Relaxed structures from a DFT study of these cases:
- a single Ru adatom on α-cristobalite SiO2(101) with 4.9 single silanols per nm²
- a 2-atom Ru cluster on α-cristobalite SiO2(101) with 4.9 single silanols per nm²
- a 3-atom Ru cluster on α-cristobalite SiO2(101) with 4.9 single silanols per nm²
- a 4-atom Ru cluster on α-cristobalite SiO2(101) with 4.9 single silanols per nm²
- a 5-atom Ru cluster on α-cristobalite SiO2(101) with 4.9 single silanols per nm²
- a 6-atom Ru cluster on α-cristobalite SiO2(101) with 4.9 single silanols per nm²

They can include metastable forms and reference structures, such as a clean host or a free molecule. Learned potentials proposed many of the starting structures, and made any amorphous part.

A slab (H16O64Ru2Si32, net moment 4 μB), relaxed in r2SCAN+rVV10 with the first 40 atoms held:
114
Lattice="12.8567 0 0 -2.0524 12.6918 0 0 0 26.8" pbc="T T F"
H 7.08 2.814 2
H 3.353 5.987 2
H -0.375 9.16 2
H 8.755 12.333 2
H 1.73 0.184 2.474
H 10.859 3.357 2.474
H 7.132 6.53 2.474
H 3.405 9.703 2.474
O 5.86 1.102 3.332
O 2.133 4.275 3.332
O 11.262 7.448 3.332
O 7.535 10.621 3.332
Si 6.589 2.542 3.355
Si 2.862 5.715 3.355
Si -0.866 8.888 3.355
Si 8.264 12.061 3.355
Si 2.254 0.294 3.843
O 9.267 0.518 3.774
Si 11.383 3.467 3.843
O 5.539 3.691 3.774
Si 7.656 6.64 3.843
O 1.812 6.864 3.774
Si 3.929 9.813 3.843
O 10.941 10.037 3.774
O 0 2.816 3.898
O 9.129 5.989 3.898
O 5.402 9.162 3.898
O 1.675 12.335 3.898
Si 5.232 0.017 4.345
O 2.383 1.84 4.29
Si 1.505 3.19 4.345
O 11.512 5.013 4.29
Si 10.634 6.363 4.345
O 7.785 8.186 4.29
Si 6.907 9.536 4.345
O 4.058 11.359 4.29
O 7.806 2.578 4.414
O 4.078 5.75 4.414
O 0.351 8.923 4.414
O 9.48 12.096 4.414
Si 9.098 1.715 4.849
O 10.405 2.671 4.868
Si 5.378 4.891 4.853
O 6.682 5.846 4.866
Si 1.653 8.068 4.856
O 2.957 9.02 4.863
Si 10.779 11.24 4.856
O -0.773 12.194 4.862
O 5.31 0.676 5.807
O 1.474 3.802 5.845
O 10.65 6.994 5.829
O 6.948 10.183 5.819
O 8.838 1.12 6.323
O 5.185 4.32 6.353
O 1.486 7.523 6.371
O 10.599 10.676 6.36
Si 4.647 0.384 7.237
O 5.599 8.442 7.228
O 1.811 11.661 7.161
Si 0.909 3.561 7.341
O 9.316 5.307 7.338
Si 10.042 6.752 7.298
Si 6.313 9.894 7.267
O 0.095 2.174 7.408
O 3.618 1.575 7.577
O 5.247 11.049 7.63
O 9.002 7.929 7.662
Si 9.403 1.253 7.832
O -0.06 4.793 7.759
O 10.868 0.601 7.906
Si 5.724 4.485 7.871
Si 2.018 7.742 7.889
Si -1.752 10.883 7.888
O 7.2 3.856 8.036
O 3.485 7.115 8.096
O -0.267 10.274 8.081
O 9.547 2.811 8.249
O 5.837 6.036 8.298
O 2.127 9.303 8.292
Si 1.269 10.67 8.329
O -1.647 12.433 8.312
O 5.795 0.388 8.371
Si 12.331 1.067 8.431
O 2.157 3.557 8.371
Si 8.741 4.199 8.362
O 11.241 6.818 8.38
Si 5.037 7.436 8.375
O 7.481 9.951 8.384
Si 3.456 2.687 8.739
O 8.386 0.476 8.826
Si -0.287 6.006 8.802
Si 8.796 9.098 8.77
O 10.091 10.055 8.841
Si 5.042 12.198 8.755
O 4.728 3.668 8.85
O 0.991 6.974 8.874
O 8.982 4.845 9.849
O 5.247 8.137 9.829
O 1.458 11.455 9.755
O 12.161 1.606 9.929
H 3.231 0.84 10.014
O 3.333 1.804 10.136
H 6.137 8.082 10.201
O 8.42 8.45 10.216
H 2.336 11.383 10.159
O 4.661 11.519 10.183
O -0.566 5.479 10.339
H 5.041 10.659 10.389
H 0.006 2.062 10.462
H 11.409 5.11 10.487
H 8.664 4.332 10.597
H 9.018 7.803 10.596
Ru 1.016 4.101 11.34
Ru 2.335 2.513 11.921

A slab (H16O64Ru2Si32, net moment 4 μB), relaxed in r2SCAN+rVV10 with the first 40 atoms held:
114
Lattice="12.8567 0 0 -2.0524 12.6918 0 0 0 26.8" pbc="T T F"
H 7.08 2.814 2
H 3.353 5.987 2
H -0.375 9.16 2
H 8.755 12.333 2
H 1.73 0.184 2.474
H 10.859 3.357 2.474
H 7.132 6.53 2.474
H 3.405 9.703 2.474
O 5.86 1.102 3.332
O 2.133 4.275 3.332
O 11.262 7.448 3.332
O 7.535 10.621 3.332
Si 6.589 2.542 3.355
Si 2.862 5.715 3.355
Si -0.866 8.888 3.355
Si 8.264 12.061 3.355
Si 2.254 0.294 3.843
O 9.267 0.518 3.774
Si 11.383 3.467 3.843
O 5.539 3.691 3.774
Si 7.656 6.64 3.843
O 1.812 6.864 3.774
Si 3.929 9.813 3.843
O 10.941 10.037 3.774
O 0 2.816 3.898
O 9.129 5.989 3.898
O 5.402 9.162 3.898
O 1.675 12.335 3.898
Si 5.232 0.017 4.345
O 2.383 1.84 4.29
Si 1.505 3.19 4.345
O 11.512 5.013 4.29
Si 10.634 6.363 4.345
O 7.785 8.186 4.29
Si 6.907 9.536 4.345
O 4.058 11.359 4.29
O 7.806 2.578 4.414
O 4.078 5.75 4.414
O 0.351 8.923 4.414
O 9.48 12.096 4.414
Si 10.777 11.238 4.848
Si 9.108 1.72 4.854
O 10.408 2.676 4.864
Si 5.377 4.892 4.858
O 6.68 5.848 4.863
Si 1.65 8.064 4.851
O 2.951 9.023 4.865
O -0.772 12.187 4.867
O 5.215 0.64 5.838
O 1.52 3.852 5.811
O 10.661 7.01 5.821
O 6.947 10.181 5.821
O 1.459 7.484 6.347
O 10.555 10.653 6.337
O 8.943 1.144 6.356
O 5.194 4.333 6.364
O 9.222 5.338 7.235
O 5.478 8.515 7.215
Si 4.601 0.446 7.317
O 0.148 2.157 7.258
Si 0.882 3.602 7.267
Si 9.998 6.758 7.265
Si 6.275 9.923 7.257
O 1.772 11.713 7.372
O -0.168 4.783 7.608
O 8.975 7.961 7.602
O 5.26 11.137 7.587
O 3.603 1.651 7.686
Si 9.45 1.357 7.884
Si 5.685 4.541 7.899
Si 1.946 7.68 7.878
Si 11.051 10.848 7.862
O 10.926 0.761 8.125
O 7.159 3.926 8.12
O 3.424 7.084 8.107
O -0.34 10.189 8.056
O -1.632 12.403 8.246
O 9.537 2.922 8.263
O 5.812 6.111 8.273
O 2.056 9.25 8.257
O 5.822 0.466 8.383
Si 12.479 1.113 8.39
O 2.065 3.684 8.356
Si 8.704 4.299 8.375
O 11.16 6.785 8.391
Si 4.964 7.48 8.361
O 7.423 9.94 8.394
Si 1.184 10.595 8.373
Si 5.078 12.276 8.718
O 8.414 0.548 8.833
Si 3.35 2.806 8.812
Si -0.383 5.913 8.752
O 0.9 6.898 8.83
Si 8.743 9.076 8.756
O 10.013 10.079 8.835
O 4.648 3.774 8.868
O 8.922 4.984 9.836
O 5.16 8.207 9.81
O -0.143 1.756 9.86
O 1.329 11.202 9.896
H 0.772 1.771 10.184
O 2.889 2.195 10.229
H 9.81 4.9 10.21
O -0.741 5.228 10.182
H 6.03 8.101 10.219
O 8.401 8.364 10.176
H 4.985 10.596 10.233
O 4.758 11.533 10.15
H 8.803 7.51 10.363
H -0.235 4.461 10.465
H 0.609 11.114 10.535
H 3.45 1.581 10.777
Ru 2.807 12.209 11.318
Ru 3.756 0.318 12.957

A slab (H16O64Ru2Si32, net moment 4 μB), relaxed in r2SCAN+rVV10 with the first 40 atoms held:
114
Lattice="12.8567 0 0 -2.0524 12.6918 0 0 0 26.8" pbc="T T F"
H 7.08 2.814 2
H 3.353 5.987 2
H -0.375 9.16 2
H 8.755 12.333 2
H 1.73 0.184 2.474
H 10.859 3.357 2.474
H 7.132 6.53 2.474
H 3.405 9.703 2.474
O 5.86 1.102 3.332
O 2.133 4.275 3.332
O 11.262 7.448 3.332
O 7.535 10.621 3.332
Si 6.589 2.542 3.355
Si 2.862 5.715 3.355
Si -0.866 8.888 3.355
Si 8.264 12.061 3.355
Si 2.254 0.294 3.843
O 9.267 0.518 3.774
Si 11.383 3.467 3.843
O 5.539 3.691 3.774
Si 7.656 6.64 3.843
O 1.812 6.864 3.774
Si 3.929 9.813 3.843
O 10.941 10.037 3.774
O 0 2.816 3.898
O 9.129 5.989 3.898
O 5.402 9.162 3.898
O 1.675 12.335 3.898
Si 5.232 0.017 4.345
O 2.383 1.84 4.29
Si 1.505 3.19 4.345
O 11.512 5.013 4.29
Si 10.634 6.363 4.345
O 7.785 8.186 4.29
Si 6.907 9.536 4.345
O 4.058 11.359 4.29
O 7.806 2.578 4.414
O 4.078 5.75 4.414
O 0.351 8.923 4.414
O 9.48 12.096 4.414
Si 5.371 4.888 4.848
Si 9.105 1.721 4.855
O 10.408 2.675 4.862
O 6.677 5.844 4.867
Si 1.652 8.064 4.853
O 2.955 9.019 4.866
Si 10.782 11.241 4.856
O -0.772 12.193 4.863
O 5.272 0.664 5.82
O 1.579 3.849 5.808
O 10.6 6.978 5.843
O 6.917 10.175 5.825
O 5.116 4.289 6.322
O 8.927 1.154 6.357
O 1.469 7.49 6.354
O 10.614 10.694 6.371
O 0.137 2.149 7.173
Si 0.921 3.564 7.241
O 1.859 11.628 7.233
Si 4.635 0.384 7.268
Si 10.042 6.748 7.344
O 5.593 8.492 7.344
Si 6.313 9.94 7.296
O 9.235 5.357 7.424
O 3.575 1.546 7.627
O -0.108 4.756 7.581
O 5.271 11.115 7.662
Si 5.686 4.43 7.828
O 9.067 7.977 7.757
Si 9.438 1.364 7.883
O 7.152 3.776 7.906
Si 2.008 7.663 7.872
Si -1.707 10.912 7.888
O 3.485 7.037 8.048
O 10.92 0.749 8.076
O -0.242 10.279 8.094
O 5.834 5.99 8.232
Si 12.456 1.147 8.332
O 9.55 2.916 8.298
O 2.12 9.217 8.288
O -1.592 12.474 8.283
O 5.802 0.438 8.387
O 2.072 3.575 8.373
Si 8.615 4.238 8.433
O 11.3 6.757 8.361
Si 5.029 7.376 8.364
O 7.52 10.018 8.367
Si 1.309 10.61 8.375
Si -0.268 5.876 8.736
O 8.419 0.547 8.839
Si 3.372 2.693 8.755
O 4.666 3.66 8.825
Si 8.837 9.19 8.798
Si 5.069 12.284 8.771
O 1.012 6.847 8.851
O 10.121 10.151 8.878
O -0.218 1.918 9.765
O 1.515 11.302 9.834
O 8.449 4.756 9.939
O 5.29 8.007 9.855
H -0.515 4.04 10.024
O -0.412 5.003 10.138
H 0.658 1.849 10.169
O 2.993 2.015 10.184
H 2.401 11.236 10.213
O 4.7 11.645 10.223
O 8.528 8.664 10.33
H 3.399 1.171 10.406
H 9.15 5.208 10.471
H 7.63 8.326 10.458
H 4.98 7.488 10.602
H 5.347 11.085 10.657
Ru 10.119 7.31 11.335
Ru 11.473 5.757 11.919

A slab (H16O64Ru2Si32, net moment 4 μB), relaxed in r2SCAN+rVV10 with the first 40 atoms held:
114
Lattice="12.8567 0 0 -2.0524 12.6918 0 0 0 26.8" pbc="T T F"
H 7.08 2.814 2
H 3.353 5.987 2
H -0.375 9.16 2
H 8.755 12.333 2
H 1.73 0.184 2.474
H 10.859 3.357 2.474
H 7.132 6.53 2.474
H 3.405 9.703 2.474
O 5.86 1.102 3.332
O 2.133 4.275 3.332
O 11.262 7.448 3.332
O 7.535 10.621 3.332
Si 6.589 2.542 3.355
Si 2.862 5.715 3.355
Si -0.866 8.888 3.355
Si 8.264 12.061 3.355
Si 2.254 0.294 3.843
O 9.267 0.518 3.774
Si 11.383 3.467 3.843
O 5.539 3.691 3.774
Si 7.656 6.64 3.843
O 1.812 6.864 3.774
Si 3.929 9.813 3.843
O 10.941 10.037 3.774
O 0 2.816 3.898
O 9.129 5.989 3.898
O 5.402 9.162 3.898
O 1.675 12.335 3.898
Si 5.232 0.017 4.345
O 2.383 1.84 4.29
Si 1.505 3.19 4.345
O 11.512 5.013 4.29
Si 10.634 6.363 4.345
O 7.785 8.186 4.29
Si 6.907 9.536 4.345
O 4.058 11.359 4.29
O 7.806 2.578 4.414
O 4.078 5.75 4.414
O 0.351 8.923 4.414
O 9.48 12.096 4.414
Si 5.372 4.891 4.85
Si 1.657 8.07 4.838
Si 9.104 1.719 4.855
O 10.411 2.671 4.864
O 6.68 5.841 4.864
O 2.952 9.029 4.861
Si 10.779 11.235 4.851
O -0.779 12.196 4.864
O 5.259 0.675 5.816
O 1.478 3.802 5.845
O 10.691 6.978 5.84
O 6.939 10.188 5.819
O 5.111 4.32 6.334
O 1.509 7.475 6.327
O 10.6 10.619 6.335
O 8.919 1.146 6.355
O 9.238 5.314 7.239
O 5.542 8.502 7.244
O 1.699 11.755 7.219
Si 4.585 0.448 7.258
Si 0.887 3.626 7.334
Si 10.015 6.725 7.283
Si 6.301 9.931 7.274
O 0.091 2.22 7.433
O 3.597 1.674 7.606
O 9.003 7.943 7.598
O 5.269 11.122 7.625
O -0.097 4.854 7.702
Si 5.686 4.502 7.837
Si 2.032 7.767 7.827
Si 9.385 1.354 7.893
O 7.146 3.837 7.913
Si 11.097 10.822 7.863
O 10.858 0.72 8.126
O 3.471 7.109 8.118
O 2.168 9.343 8.128
O -0.28 10.226 8.102
O 5.844 6.063 8.217
O -1.653 12.402 8.186
O 9.504 2.911 8.289
Si 1.257 10.661 8.333
O 5.747 0.42 8.383
Si 12.404 1.054 8.408
O 2.091 3.679 8.409
Si 8.639 4.282 8.351
O 11.154 6.75 8.449
Si 5.03 7.447 8.37
O 7.477 9.954 8.385
O 8.343 0.556 8.84
Si 3.388 2.783 8.769
Si -0.295 6.048 8.774
O 0.94 7.08 8.793
Si 8.777 9.06 8.751
O 10.06 10.048 8.833
Si 5.016 12.257 8.754
O 4.681 3.745 8.857
O 8.65 5.022 9.784
O 5.253 8.092 9.844
O 1.474 11.277 9.82
O 12.555 1.487 9.989
O 3.002 2.081 10.183
H 6.154 8.046 10.193
O 8.422 8.331 10.159
H 2.38 11.252 10.158
O 4.641 11.566 10.179
O -0.315 5.509 10.337
H 8.742 7.428 10.292
H 0.584 1.634 10.352
H 5.117 10.774 10.444
H 3.514 1.322 10.478
H 9.25 4.628 10.49
H 0.569 5.429 10.717
Ru 10.816 2.431 11.139
Ru 11.191 4.424 11.728

A slab (H16O64Ru2Si32, net moment 4 μB), relaxed in r2SCAN+rVV10 with the first 40 atoms held:
114
Lattice="12.8567 0 0 -2.0524 12.6918 0 0 0 26.8" pbc="T T F"
H 7.08 2.814 2
H 3.353 5.987 2
H -0.375 9.16 2
H 8.755 12.333 2
H 1.73 0.184 2.474
H 10.859 3.357 2.474
H 7.132 6.53 2.474
H 3.405 9.703 2.474
O 5.86 1.102 3.332
O 2.133 4.275 3.332
O 11.262 7.448 3.332
O 7.535 10.621 3.332
Si 6.589 2.542 3.355
Si 2.862 5.715 3.355
Si -0.866 8.888 3.355
Si 8.264 12.061 3.355
Si 2.254 0.294 3.843
O 9.267 0.518 3.774
Si 11.383 3.467 3.843
O 5.539 3.691 3.774
Si 7.656 6.64 3.843
O 1.812 6.864 3.774
Si 3.929 9.813 3.843
O 10.941 10.037 3.774
O 0 2.816 3.898
O 9.129 5.989 3.898
O 5.402 9.162 3.898
O 1.675 12.335 3.898
Si 5.232 0.017 4.345
O 2.383 1.84 4.29
Si 1.505 3.19 4.345
O 11.512 5.013 4.29
Si 10.634 6.363 4.345
O 7.785 8.186 4.29
Si 6.907 9.536 4.345
O 4.058 11.359 4.29
O 7.806 2.578 4.414
O 4.078 5.75 4.414
O 0.351 8.923 4.414
O 9.48 12.096 4.414
Si 9.108 1.721 4.846
O 10.407 2.678 4.864
Si 5.377 4.89 4.854
O 6.678 5.849 4.864
Si 1.651 8.067 4.858
O 2.956 9.02 4.863
Si 10.774 11.236 4.85
O -0.776 12.188 4.864
O 5.28 0.642 5.831
O 1.525 3.824 5.829
O 10.659 7.007 5.822
O 6.908 10.182 5.824
O 8.932 1.136 6.34
O 10.523 10.656 6.334
O 5.189 4.308 6.351
O 1.475 7.519 6.37
O 9.186 5.352 7.229
O 1.744 11.668 7.209
Si 4.594 0.381 7.266
O 0.097 2.153 7.262
Si 0.876 3.572 7.283
Si 9.987 6.759 7.262
O 5.499 8.501 7.264
Si 6.272 9.927 7.278
O 3.586 1.598 7.585
O -0.137 4.781 7.631
O 8.972 7.966 7.603
O 5.24 11.111 7.658
Si 9.428 1.373 7.862
Si 5.668 4.493 7.889
Si 1.927 7.729 7.914
Si 11.058 10.838 7.851
O -0.331 10.192 7.977
O 10.883 0.736 8.125
O 7.148 3.9 8.125
O 9.553 2.939 8.219
O 3.405 7.122 8.169
O -1.654 12.399 8.237
O 5.769 6.063 8.268
O 2.039 9.288 8.325
O 5.745 0.385 8.413
Si 12.436 1.091 8.381
O 2.047 3.585 8.401
Si 8.692 4.297 8.362
O 11.144 6.763 8.39
Si 4.961 7.447 8.371
O 7.445 9.964 8.383
Si 1.171 10.658 8.351
Si 5.06 12.289 8.745
O 8.348 0.628 8.808
Si 3.357 2.699 8.753
O 4.63 3.698 8.84
Si -0.384 5.919 8.76
O 0.882 6.919 8.843
Si 8.752 9.09 8.751
O 10.038 10.062 8.842
O 8.913 4.959 9.832
O 1.264 11.456 9.755
O -0.204 1.735 9.858
O 5.227 8.109 9.858
H 3.3 1.017 10.232
H 0.692 1.68 10.214
O 3.028 1.943 10.153
H 9.814 4.912 10.181
O -0.754 5.233 10.188
H 6.153 8.13 10.154
O 8.35 8.379 10.161
O 4.968 11.545 10.212
H 8.813 7.576 10.419
H -0.252 4.464 10.473
H 1.736 11.003 10.513
Ru 3.931 9.708 11.033
H 4.855 12.087 11.005
Ru 2.674 10.322 12.649

A slab (H16O64Ru2Si32, net moment 4 μB), relaxed in r2SCAN+rVV10 with the first 40 atoms held:
114
Lattice="12.8567 0 0 -2.0524 12.6918 0 0 0 26.8" pbc="T T F"
H 7.08 2.814 2
H 3.353 5.987 2
H -0.375 9.16 2
H 8.755 12.333 2
H 1.73 0.184 2.474
H 10.859 3.357 2.474
H 7.132 6.53 2.474
H 3.405 9.703 2.474
O 5.86 1.102 3.332
O 2.133 4.275 3.332
O 11.262 7.448 3.332
O 7.535 10.621 3.332
Si 6.589 2.542 3.355
Si 2.862 5.715 3.355
Si -0.866 8.888 3.355
Si 8.264 12.061 3.355
Si 2.254 0.294 3.843
O 9.267 0.518 3.774
Si 11.383 3.467 3.843
O 5.539 3.691 3.774
Si 7.656 6.64 3.843
O 1.812 6.864 3.774
Si 3.929 9.813 3.843
O 10.941 10.037 3.774
O 0 2.816 3.898
O 9.129 5.989 3.898
O 5.402 9.162 3.898
O 1.675 12.335 3.898
Si 5.232 0.017 4.345
O 2.383 1.84 4.29
Si 1.505 3.19 4.345
O 11.512 5.013 4.29
Si 10.634 6.363 4.345
O 7.785 8.186 4.29
Si 6.907 9.536 4.345
O 4.058 11.359 4.29
O 7.806 2.578 4.414
O 4.078 5.75 4.414
O 0.351 8.923 4.414
O 9.48 12.096 4.414
Si 10.783 11.24 4.846
Si 9.105 1.718 4.855
O 10.406 2.676 4.864
Si 5.378 4.891 4.856
O 6.681 5.847 4.863
Si 1.646 8.063 4.851
O 2.952 9.015 4.864
O -0.775 12.197 4.864
O 5.249 0.656 5.827
O 1.526 3.839 5.821
O 10.642 7.008 5.823
O 6.949 10.158 5.834
O 1.397 7.486 6.336
O 10.61 10.657 6.342
O 8.922 1.149 6.358
O 5.202 4.312 6.354
O 0.043 2.203 7.234
O 5.423 8.551 7.245
Si 4.598 0.421 7.282
Si 0.85 3.606 7.261
O 9.201 5.36 7.273
Si 9.989 6.777 7.272
Si 6.264 9.928 7.275
O 1.77 11.691 7.27
O 3.583 1.629 7.627
O -0.16 4.82 7.596
O 8.966 7.98 7.615
O 5.286 11.172 7.586
Si 9.399 1.352 7.895
Si 5.656 4.557 7.894
Si 1.925 7.676 7.855
Si -1.751 10.908 7.861
O 3.385 7.02 7.999
O 10.873 0.747 8.142
O -0.298 10.272 8.134
O 7.13 3.942 8.156
O 5.776 6.132 8.219
O 2.075 9.24 8.229
O -1.63 12.477 8.206
O 9.511 2.925 8.263
O 5.768 0.443 8.401
Si 12.419 1.142 8.367
O 2.004 3.608 8.392
Si 8.676 4.293 8.373
O 11.155 6.809 8.386
Si 4.895 7.482 8.352
O 7.418 9.912 8.42
Si 1.257 10.623 8.385
Si -0.39 5.938 8.747
Si 8.794 9.132 8.733
Si 3.339 2.77 8.755
O 4.602 3.772 8.834
O 0.891 6.915 8.845
O 10.024 10.169 8.814
Si 5.034 12.264 8.756
O 8.352 0.579 8.854
O -0.204 1.791 9.84
O 5.028 8.21 9.793
O 8.949 4.95 9.867
O 1.478 11.257 9.865
H 0.703 1.755 10.175
O 2.975 2.086 10.187
H 9.869 4.95 10.184
O -0.789 5.222 10.156
O 8.716 8.354 10.18
H 2.379 11.217 10.211
O 4.695 11.506 10.154
H 5.022 10.605 10.267
H -0.31 4.43 10.42
H 3.495 1.333 10.481
H 5.361 7.629 10.529
Ru 7.576 6.376 10.907
H 9.021 8.821 10.964
Ru 5.978 5.627 12.099

A slab (H16O64Ru2Si32, net moment 4 μB), relaxed in r2SCAN+rVV10 with the first 40 atoms held:
114
Lattice="12.8567 0 0 -2.0524 12.6918 0 0 0 26.8" pbc="T T F"
H 7.08 2.814 2
H 3.353 5.987 2
H -0.375 9.16 2
H 8.755 12.333 2
H 1.73 0.184 2.474
H 10.859 3.357 2.474
H 7.132 6.53 2.474
H 3.405 9.703 2.474
O 5.86 1.102 3.332
O 2.133 4.275 3.332
O 11.262 7.448 3.332
O 7.535 10.621 3.332
Si 6.589 2.542 3.355
Si 2.862 5.715 3.355
Si -0.866 8.888 3.355
Si 8.264 12.061 3.355
Si 2.254 0.294 3.843
O 9.267 0.518 3.774
Si 11.383 3.467 3.843
O 5.539 3.691 3.774
Si 7.656 6.64 3.843
O 1.812 6.864 3.774
Si 3.929 9.813 3.843
O 10.941 10.037 3.774
O 0 2.816 3.898
O 9.129 5.989 3.898
O 5.402 9.162 3.898
O 1.675 12.335 3.898
Si 5.232 0.017 4.345
O 2.383 1.84 4.29
Si 1.505 3.19 4.345
O 11.512 5.013 4.29
Si 10.634 6.363 4.345
O 7.785 8.186 4.29
Si 6.907 9.536 4.345
O 4.058 11.359 4.29
O 7.806 2.578 4.414
O 4.078 5.75 4.414
O 0.351 8.923 4.414
O 9.48 12.096 4.414
Si 1.646 8.062 4.834
Si 9.102 1.717 4.867
O 10.407 2.673 4.861
Si 5.378 4.894 4.853
O 6.681 5.849 4.864
O 2.952 9.013 4.868
Si 10.78 11.24 4.852
O -0.775 12.196 4.862
O 5.268 0.669 5.814
O 1.519 3.819 5.833
O 10.658 7.008 5.824
O 6.957 10.152 5.826
O 1.41 7.43 6.306
O 8.903 1.185 6.378
O 5.182 4.354 6.363
O 10.621 10.663 6.354
Si 4.619 0.545 7.276
Si 0.874 3.665 7.299
O 9.238 5.398 7.326
Si 10.014 6.817 7.285
Si 6.287 10.05 7.286
O 1.633 11.9 7.313
O -0.017 2.314 7.35
O 5.484 8.64 7.388
O 3.668 1.819 7.541
O 5.304 11.298 7.473
O -0.044 4.962 7.612
O 9.015 8.04 7.611
Si 1.984 7.755 7.773
Si 9.346 1.359 7.933
Si 5.687 4.585 7.884
O 2.093 9.367 7.915
Si 11.079 10.931 7.885
O 3.435 7.08 7.961
O 10.836 0.754 8.136
O 7.152 3.957 8.093
O -0.306 10.313 8.174
O -1.664 12.51 8.198
O 9.499 2.932 8.327
O 5.826 6.159 8.251
Si 1.244 10.696 8.293
O 5.749 0.472 8.406
Si 12.372 1.162 8.399
O 2.037 3.662 8.418
Si 8.691 4.321 8.417
O 11.202 6.877 8.39
Si 4.947 7.5 8.376
O 7.47 10.052 8.39
Si 3.393 2.846 8.764
Si -0.321 6.056 8.765
Si 8.771 9.168 8.751
Si 4.995 12.227 8.804
O 8.307 0.59 8.89
O 4.635 3.875 8.881
O 0.952 7.101 8.868
O 10.043 10.164 8.852
O 1.712 11.035 9.849
O -0.151 1.661 9.915
O 8.955 4.929 9.907
O 5.075 8.073 9.929
O 4.672 11.316 10.043
H 2.046 11.922 10.05
H 8.637 5.821 10.09
O 8.544 8.347 10.138
O 3.205 2.042 10.159
H 12.344 2.502 10.207
O -0.487 5.351 10.218
Ru 3.409 9.571 10.165
H 2.293 1.894 10.434
H 11.471 5.335 10.566
H 4.602 7.526 10.607
H 7.933 8.728 10.774
Ru 2.162 7.793 10.857
H 3.192 7.935 12.103

A slab (H16O64Ru2Si32, net moment 4 μB), relaxed in PBEsol with the first 40 atoms held:
114
Lattice="12.8567 0 0 -2.0524 12.6918 0 0 0 26.8" pbc="T T F"
H 7.08 2.814 2
H 3.353 5.987 2
H -0.375 9.16 2
H 8.755 12.333 2
H 1.73 0.184 2.474
H 10.859 3.357 2.474
H 7.132 6.53 2.474
H 3.405 9.703 2.474
O 5.86 1.102 3.332
O 2.133 4.275 3.332
O 11.262 7.448 3.332
O 7.535 10.621 3.332
Si 6.589 2.542 3.355
Si 2.862 5.715 3.355
Si -0.866 8.888 3.355
Si 8.264 12.061 3.355
Si 2.254 0.294 3.843
O 9.267 0.518 3.774
Si 11.383 3.467 3.843
O 5.539 3.691 3.774
Si 7.656 6.64 3.843
O 1.812 6.864 3.774
Si 3.929 9.813 3.843
O 10.941 10.037 3.774
O 0 2.816 3.898
O 9.129 5.989 3.898
O 5.402 9.162 3.898
O 1.675 12.335 3.898
Si 5.232 0.017 4.345
O 2.383 1.84 4.29
Si 1.505 3.19 4.345
O 11.512 5.013 4.29
Si 10.634 6.363 4.345
O 7.785 8.186 4.29
Si 6.907 9.536 4.345
O 4.058 11.359 4.29
O 7.806 2.578 4.414
O 4.078 5.75 4.414
O 0.351 8.923 4.414
O 9.48 12.096 4.414
Si 9.106 1.716 4.87
O 10.412 2.676 4.881
Si 5.38 4.893 4.876
O 6.69 5.846 4.879
Si 1.648 8.062 4.868
O 2.959 9.015 4.881
Si 10.786 11.241 4.861
O -0.767 12.2 4.879
O 5.255 0.652 5.835
O 1.539 3.838 5.827
O 10.625 6.999 5.838
O 6.958 10.147 5.844
O 8.915 1.147 6.382
O 5.2 4.364 6.405
O 1.391 7.507 6.372
O 10.619 10.687 6.378
O 0.015 2.191 7.215
O 5.441 8.491 7.238
Si 4.589 0.396 7.286
Si 0.838 3.593 7.259
O 9.183 5.34 7.305
Si 9.977 6.762 7.297
Si 6.252 9.896 7.278
O 1.756 11.66 7.261
O 3.561 1.608 7.612
O -0.18 4.813 7.571
O 5.24 11.13 7.559
O 8.957 7.972 7.66
Si 9.359 1.333 7.94
Si 1.889 7.682 7.914
Si 11.081 10.941 7.918
Si 5.613 4.571 7.972
O 3.362 7.045 8.074
O 10.848 0.761 8.215
O -0.323 10.311 8.236
O 9.449 2.904 8.338
O 7.093 3.97 8.265
O 2.024 9.242 8.332
O -1.654 12.509 8.299
O 5.753 0.426 8.418
Si 12.396 1.185 8.411
O 1.983 3.597 8.407
Si 8.655 4.305 8.447
O 5.718 6.128 8.411
O 11.149 6.809 8.413
Si 4.873 7.518 8.427
O 7.39 9.921 8.447
Si 1.244 10.656 8.447
Si 3.302 2.719 8.772
Si -0.416 5.892 8.764
Si 8.766 9.133 8.771
Si 4.997 12.196 8.765
O 8.327 0.508 8.887
O 4.563 3.733 8.887
O 0.867 6.876 8.896
O 9.988 10.186 8.852
O 4.995 8.357 9.818
O -0.198 1.923 9.852
O 8.972 4.977 9.928
O 1.532 11.365 9.893
O 12.002 5.103 10.135
O 4.621 11.384 10.132
H 0.736 1.882 10.157
O 2.902 1.975 10.175
H -0.525 4.187 10.238
H 9.933 5.024 10.162
O 8.685 8.37 10.241
H 4.86 10.427 10.153
H 2.471 11.323 10.182
H 3.258 1.077 10.314
H 5.547 7.929 10.566
H 8.435 8.895 11.035
Ru 7.674 6.569 11.068
Ru 6.429 7.198 12.646
